Relaxed surfaces of Zr3GaO (Cmcm)

Miller indices refer to the conventional cell with roughly a = 3.5 Å, b = 11.2 Å, c = 8.8 Å. A slab's termination, or an adsorbate's site, needn't be the most stable one. Unless it was free, the lattice is the bulk crystal's, which may come from another functional.

A (130) slab (8 Ga, 8 O and 24 Zr atoms), relaxed in r2SCAN:
40
Lattice="7.6483 0 0 0 8.7114 0 0 0 23.858" pbc="T T F"
Ga 2.061 6.534 7.415
Zr 7.454 4.813 7.91
Zr 4.781 6.534 7.938
Zr 7.454 8.254 7.91
O 5.225 0.002 8.098
O 5.225 4.354 8.098
Ga 0.768 2.178 8.236
Zr 3.016 0.464 8.481
Zr 3.016 3.892 8.481
Zr 5.655 2.178 8.622
Ga 7.29 6.534 10.022
Zr 2.445 6.534 10.251
Zr 5.133 4.769 10.448
Zr 5.133 8.298 10.448
O 2.871 0.023 10.689
O 2.871 4.333 10.689
Zr 0.629 0.49 10.791
Zr 0.629 3.866 10.791
Zr 3.367 2.178 11.139
Ga 6.128 2.178 11.279
Ga 4.931 6.534 12.579
Zr 0.044 6.534 12.719
Zr 2.781 4.845 13.067
Zr 2.781 8.222 13.067
O 0.54 4.378 13.169
O 0.54 8.689 13.169
Zr 5.926 0.413 13.41
Zr 5.926 3.942 13.41
Zr 0.965 2.178 13.607
Ga 3.768 2.178 13.836
Zr 5.404 6.534 15.236
Zr 0.394 4.819 15.377
Zr 0.394 8.248 15.377
Ga 2.642 6.534 15.622
O 5.833 4.357 15.76
O 5.833 8.71 15.76
Zr 3.605 0.457 15.948
Zr 6.278 2.178 15.92
Zr 3.605 3.899 15.948
Ga 1.35 2.178 16.443

A (130) slab with H added as an adsorbate (8 Ga, 1 H, 8 O and 24 Zr atoms), relaxed in r2SCAN with the first 20 atoms held:
41
Lattice="7.6483 0 0 0 8.7114 0 0 0 23.858" pbc="T T F"
Ga 2.061 6.534 6.165
Zr 7.454 4.813 6.66
Zr 4.781 6.534 6.688
Zr 7.454 8.254 6.66
O 5.225 0.002 6.848
O 5.225 4.354 6.848
Ga 0.768 2.178 6.986
Zr 3.016 0.464 7.231
Zr 3.016 3.892 7.231
Zr 5.655 2.178 7.372
Ga 7.29 6.534 8.772
Zr 2.445 6.534 9.001
Zr 5.133 4.769 9.198
Zr 5.133 8.298 9.198
O 2.871 0.023 9.439
O 2.871 4.333 9.439
Zr 0.629 0.49 9.541
Zr 0.629 3.866 9.541
Zr 3.367 2.178 9.889
Ga 6.128 2.178 10.029
Ga 4.929 6.533 11.33
Zr 0.039 6.534 11.473
Zr 2.779 4.844 11.813
Zr 2.779 8.223 11.813
O 0.532 4.376 11.922
O 0.532 8.691 11.922
Zr 5.917 0.416 12.163
Zr 5.917 3.939 12.163
Zr 0.971 2.178 12.342
Ga 3.757 2.178 12.573
Zr 5.397 6.534 13.987
Zr 0.403 4.799 14.131
Zr 0.403 8.268 14.131
Ga 2.633 6.534 14.373
O 5.842 4.371 14.503
O 5.842 8.696 14.503
Zr 3.604 0.473 14.707
Zr 6.261 2.178 14.701
Zr 3.605 3.883 14.707
Ga 1.312 2.178 15.154
H 4.43 2.178 15.697

A (130) slab with H added as an adsorbate (8 Ga, 1 H, 8 O and 24 Zr atoms), relaxed in r2SCAN with the first 20 atoms held:
41
Lattice="7.6483 0 0 0 8.7114 0 0 0 23.858" pbc="T T F"
Ga 2.061 6.534 6.165
Zr 7.454 4.813 6.66
Zr 4.781 6.534 6.688
Zr 7.454 8.254 6.66
O 5.225 0.002 6.848
O 5.225 4.354 6.848
Ga 0.768 2.178 6.986
Zr 3.016 0.464 7.231
Zr 3.016 3.892 7.231
Zr 5.655 2.178 7.372
Ga 7.29 6.534 8.772
Zr 2.445 6.534 9.001
Zr 5.133 4.769 9.198
Zr 5.133 8.298 9.198
O 2.871 0.023 9.439
O 2.871 4.333 9.439
Zr 0.629 0.49 9.541
Zr 0.629 3.866 9.541
Zr 3.367 2.178 9.889
Ga 6.128 2.178 10.029
Ga 4.943 6.534 11.354
Zr 0.047 6.534 11.468
Zr 2.785 4.84 11.804
Zr 2.785 8.227 11.804
O 0.548 4.384 11.926
O 0.548 8.684 11.926
Zr 5.931 0.413 12.165
Zr 5.931 3.943 12.165
Zr 0.967 2.178 12.323
Ga 3.772 2.178 12.577
Zr 5.437 6.534 14.029
Zr 0.421 4.846 14.141
Zr 0.421 8.221 14.141
Ga 2.679 6.534 14.324
O 5.819 0.044 14.5
O 5.819 4.312 14.5
Zr 3.616 0.456 14.683
Zr 6.313 2.178 14.667
Zr 3.616 3.9 14.683
Ga 1.394 2.178 15.141
H 7.266 6.534 15.063

A (130) slab with Cl added as an adsorbate (1 Cl, 8 Ga, 8 O and 24 Zr atoms), relaxed in r2SCAN with the first 20 atoms held:
41
Lattice="7.6483 0 0 0 8.7114 0 0 0 23.858" pbc="T T F"
Ga 2.061 6.534 6.165
Zr 7.454 4.813 6.66
Zr 4.781 6.534 6.688
Zr 7.454 8.254 6.66
O 5.225 0.002 6.848
O 5.225 4.354 6.848
Ga 0.768 2.178 6.986
Zr 3.016 0.464 7.231
Zr 3.016 3.892 7.231
Zr 5.655 2.178 7.372
Ga 7.29 6.534 8.772
Zr 2.445 6.534 9.001
Zr 5.133 4.769 9.198
Zr 5.133 8.298 9.198
O 2.871 0.023 9.439
O 2.871 4.333 9.439
Zr 0.629 0.49 9.541
Zr 0.629 3.866 9.541
Zr 3.367 2.178 9.889
Ga 6.128 2.178 10.029
Ga 4.934 6.533 11.33
Zr 0.043 6.534 11.467
Zr 2.783 4.841 11.8
Zr 2.783 8.225 11.8
O 0.531 4.377 11.913
O 0.531 8.69 11.914
Zr 5.924 0.411 12.156
Zr 5.925 3.945 12.156
Zr 0.983 2.178 12.319
Ga 3.778 2.178 12.607
Zr 5.39 6.533 13.988
Zr 0.396 4.789 14.122
Zr 0.396 8.277 14.122
Ga 2.624 6.534 14.35
O 5.844 4.384 14.494
O 5.844 8.683 14.494
Zr 3.569 0.453 14.737
Zr 6.231 2.178 14.693
Zr 3.568 3.903 14.737
Ga 1.265 2.178 15.114
Cl 4.504 2.179 16.648

A (130) slab with Cl added as an adsorbate (1 Cl, 8 Ga, 8 O and 24 Zr atoms), relaxed in r2SCAN with the first 20 atoms held:
41
Lattice="7.6483 0 0 0 8.7114 0 0 0 23.858" pbc="T T F"
Ga 2.061 6.534 6.165
Zr 7.454 4.813 6.66
Zr 4.781 6.534 6.688
Zr 7.454 8.254 6.66
O 5.225 0.002 6.848
O 5.225 4.354 6.848
Ga 0.768 2.178 6.986
Zr 3.016 0.464 7.231
Zr 3.016 3.892 7.231
Zr 5.655 2.178 7.372
Ga 7.29 6.534 8.772
Zr 2.445 6.534 9.001
Zr 5.133 4.769 9.198
Zr 5.133 8.298 9.198
O 2.871 0.023 9.439
O 2.871 4.333 9.439
Zr 0.629 0.49 9.541
Zr 0.629 3.866 9.541
Zr 3.367 2.178 9.889
Ga 6.128 2.178 10.029
Ga 4.953 6.534 11.362
Zr 0.059 6.534 11.495
Zr 2.788 4.833 11.787
Zr 2.788 8.234 11.787
O 0.548 4.378 11.933
O 0.548 8.689 11.933
Zr 5.939 0.408 12.162
Zr 5.939 3.948 12.162
Zr 0.978 2.178 12.338
Ga 3.782 2.178 12.561
Zr 5.428 6.533 14.058
Zr 0.446 4.816 14.178
Ga 2.692 6.533 14.25
Zr 0.446 8.251 14.177
O 5.796 0.073 14.474
O 5.796 4.283 14.474
Zr 3.601 0.465 14.663
Zr 6.306 2.178 14.667
Zr 3.602 3.891 14.663
Ga 1.374 2.178 15.173
Cl 7.184 6.534 16.019

A (130) slab with OH added as an adsorbate (8 Ga, 1 H, 9 O and 24 Zr atoms), relaxed in r2SCAN with the first 20 atoms held:
42
Lattice="7.6483 0 0 0 8.7114 0 0 0 23.858" pbc="T T F"
Ga 2.061 6.534 6.165
Zr 7.454 4.813 6.66
Zr 4.781 6.534 6.688
Zr 7.454 8.254 6.66
O 5.225 0.002 6.848
O 5.225 4.354 6.848
Ga 0.768 2.178 6.986
Zr 3.016 0.464 7.231
Zr 3.016 3.892 7.231
Zr 5.655 2.178 7.372
Ga 7.29 6.534 8.772
Zr 2.445 6.534 9.001
Zr 5.133 4.769 9.198
Zr 5.133 8.298 9.198
O 2.871 0.023 9.439
O 2.871 4.333 9.439
Zr 0.629 0.49 9.541
Zr 0.629 3.866 9.541
Zr 3.367 2.178 9.889
Ga 6.128 2.178 10.029
Ga 4.932 6.534 11.337
Zr 0.04 6.534 11.477
Zr 2.778 4.843 11.804
Zr 2.778 8.225 11.804
O 0.53 4.379 11.92
O 0.53 8.689 11.921
Zr 5.919 0.418 12.162
Zr 5.919 3.938 12.161
Zr 0.974 2.178 12.349
Ga 3.758 2.178 12.567
Zr 5.4 6.534 13.997
Zr 0.415 4.79 14.138
Zr 0.416 8.278 14.139
Ga 2.646 6.534 14.37
O 5.855 4.378 14.5
O 5.855 8.689 14.5
Zr 3.577 0.498 14.699
Zr 6.264 2.178 14.712
Zr 3.577 3.858 14.699
Ga 1.257 2.179 15.157
O 4.508 2.18 16.053
H 4.369 2.18 17.004

A (130) slab with OH added as an adsorbate (8 Ga, 1 H, 9 O and 24 Zr atoms), relaxed in r2SCAN with the first 20 atoms held:
42
Lattice="7.6483 0 0 0 8.7114 0 0 0 23.858" pbc="T T F"
Ga 2.061 6.534 6.165
Zr 7.454 4.813 6.66
Zr 4.781 6.534 6.688
Zr 7.454 8.254 6.66
O 5.225 0.002 6.848
O 5.225 4.354 6.848
Ga 0.768 2.178 6.986
Zr 3.016 0.464 7.231
Zr 3.016 3.892 7.231
Zr 5.655 2.178 7.372
Ga 7.29 6.534 8.772
Zr 2.445 6.534 9.001
Zr 5.133 4.769 9.198
Zr 5.133 8.298 9.198
O 2.871 0.023 9.439
O 2.871 4.333 9.439
Zr 0.629 0.49 9.541
Zr 0.629 3.866 9.541
Zr 3.367 2.178 9.889
Ga 6.128 2.178 10.029
Ga 4.947 6.534 11.357
Zr 0.053 6.533 11.476
Zr 2.786 4.834 11.792
Zr 2.786 8.233 11.792
O 0.547 4.381 11.937
O 0.547 8.685 11.937
Zr 5.936 0.406 12.166
Zr 5.936 3.95 12.166
Zr 0.972 2.178 12.341
Ga 3.778 2.178 12.568
Zr 5.431 6.534 14.047
Zr 0.435 4.846 14.162
Zr 0.434 8.22 14.163
Ga 2.701 6.534 14.282
O 5.784 0.073 14.494
O 5.783 4.283 14.494
Zr 3.591 0.46 14.674
Zr 6.298 2.178 14.666
Zr 3.591 3.896 14.674
Ga 1.369 2.177 15.17
O 7.195 6.533 15.407
H 7.275 6.531 16.366
